Relaxed structures: Y3AlO

In Y3AlO, a fraction x of the O atoms was replaced by S. Every composition used one cell of 15 atoms with 3 of these sites, and the atoms and the lattice relaxed.

Y3AlO (R-3m), relaxed in r2SCAN (our DFT code):
{"group": "R-3m", "cell": {"a": 6.671, "c": 8.185}, "sites": [["Al", "3a", 0, 0, 0], ["O", "3b", 0, 0, 0.5], ["Y", "9e", 0, 0.5, 0]]}

Y3AlO (R-3m), relaxed in PBEsol (our DFT code):
{"group": "R-3m", "cell": {"a": 6.607, "c": 8.105}, "sites": [["Al", "3a", 0, 0, 0], ["O", "3b", 0, 0, 0.5], ["Y", "9e", 0, 0.5, 0]]}

Y3AlO (R-3m), relaxed in vdW-DF2 (VASP):
{"group": "R-3m", "cell": {"a": 6.791, "c": 8.334}, "sites": [["Al", "3a", 0, 0, 0], ["O", "3b", 0, 0, 0.5], ["Y", "9e", 0, 0.5, 0]]}

Y3AlO (R-3m), relaxed in HSE06 (our DFT code):
{"group": "R-3m", "cell": {"a": 6.66, "c": 8.171}, "sites": [["Al", "3a", 0, 0, 0], ["O", "3b", 0, 0, 0.5], ["Y", "9e", 0, 0.5, 0]]}

Y9Al3SO2 (P-3m1), relaxed in PBEsol (our DFT code):
{"group": "P-3m1", "cell": {"a": 6.79, "c": 8.326}, "sites": [["Al", "1a", 0, 0, 0], ["Al", "2d", "1/3", "2/3", 0.6664], ["O", "2d", "1/3", "2/3", 0.1527], ["S", "1b", 0, 0, 0.5], ["Y", "3e", 0, 0.5, 0], ["Y", "6i", 0.1738, 0.3477, 0.3218]]}

Y9Al3SO2 (P-3m1), relaxed in vdW-DF2 (VASP):
{"group": "P-3m1", "cell": {"a": 6.981, "c": 8.582}, "sites": [["Al", "1a", 0, 0, 0], ["Al", "2d", "1/3", "2/3", 0.6673], ["O", "2d", "1/3", "2/3", 0.1514], ["S", "1b", 0, 0, 0.5], ["Y", "3e", 0, 0.5, 0], ["Y", "6i", 0.1742, 0.3484, 0.3209]]}

Y9Al3SO2 (P-3m1), relaxed in HSE06 (our DFT code):
{"group": "P-3m1", "cell": {"a": 6.849, "c": 8.38}, "sites": [["Al", "1a", 0, 0, 0], ["Al", "2d", "1/3", "2/3", 0.6661], ["O", "2d", "1/3", "2/3", 0.1517], ["S", "1b", 0, 0, 0.5], ["Y", "3e", 0, 0.5, 0], ["Y", "6i", 0.174, 0.348, 0.3235]]}

Y9Al3S2O (P-3m1), unstable to distortion according to a learned potential, relaxed in PBEsol (our DFT code):
{"group": "P-3m1", "cell": {"a": 6.989, "c": 8.534}, "sites": [["Al", "1a", 0, 0, 0], ["Al", "2d", "1/3", "2/3", 0.6641], ["O", "1b", 0, 0, 0.5], ["S", "2d", "1/3", "2/3", 0.1802], ["Y", "3e", 0, 0.5, 0], ["Y", "6i", 0.1582, 0.3163, 0.3425]]}

Y9Al3S2O (P-3m1), unstable to distortion according to a learned potential, relaxed in vdW-DF2 (VASP):
{"group": "P-3m1", "cell": {"a": 7.2, "c": 8.779}, "sites": [["Al", "1a", 0, 0, 0], ["Al", "2d", "1/3", "2/3", 0.6641], ["O", "1b", 0, 0, 0.5], ["S", "2d", "1/3", "2/3", 0.1816], ["Y", "3e", 0, 0.5, 0], ["Y", "6i", 0.157, 0.314, 0.3421]]}

Y9Al3S2O (P-3m1), unstable to distortion according to a learned potential, relaxed in HSE06 (our DFT code):
{"group": "P-3m1", "cell": {"a": 7.046, "c": 8.6}, "sites": [["Al", "1a", 0, 0, 0], ["Al", "2d", "1/3", "2/3", 0.6633], ["O", "1b", 0, 0, 0.5], ["S", "2d", "1/3", "2/3", 0.1798], ["Y", "3e", 0, 0.5, 0], ["Y", "6i", 0.1584, 0.3169, 0.3418]]}

Y3AlS (R-3m), relaxed in r2SCAN (our DFT code):
{"group": "R-3m", "cell": {"a": 7.248, "c": 8.887}, "sites": [["Al", "3a", 0, 0, 0], ["S", "3b", 0, 0, 0.5], ["Y", "9e", 0, 0.5, 0]]}

Y3AlS (R-3m), relaxed in PBEsol (our DFT code):
{"group": "R-3m", "cell": {"a": 7.173, "c": 8.795}, "sites": [["Al", "3a", 0, 0, 0], ["S", "3b", 0, 0, 0.5], ["Y", "9e", 0, 0.5, 0]]}

Y3AlS (R-3m), relaxed in vdW-DF2 (VASP):
{"group": "R-3m", "cell": {"a": 7.391, "c": 9.056}, "sites": [["Al", "3a", 0, 0, 0], ["S", "3b", 0, 0, 0.5], ["Y", "9e", 0, 0.5, 0]]}

Y3AlS (R-3m), relaxed in HSE06 (our DFT code):
{"group": "R-3m", "cell": {"a": 7.227, "c": 8.867}, "sites": [["Al", "3a", 0, 0, 0], ["S", "3b", 0, 0, 0.5], ["Y", "9e", 0, 0.5, 0]]}
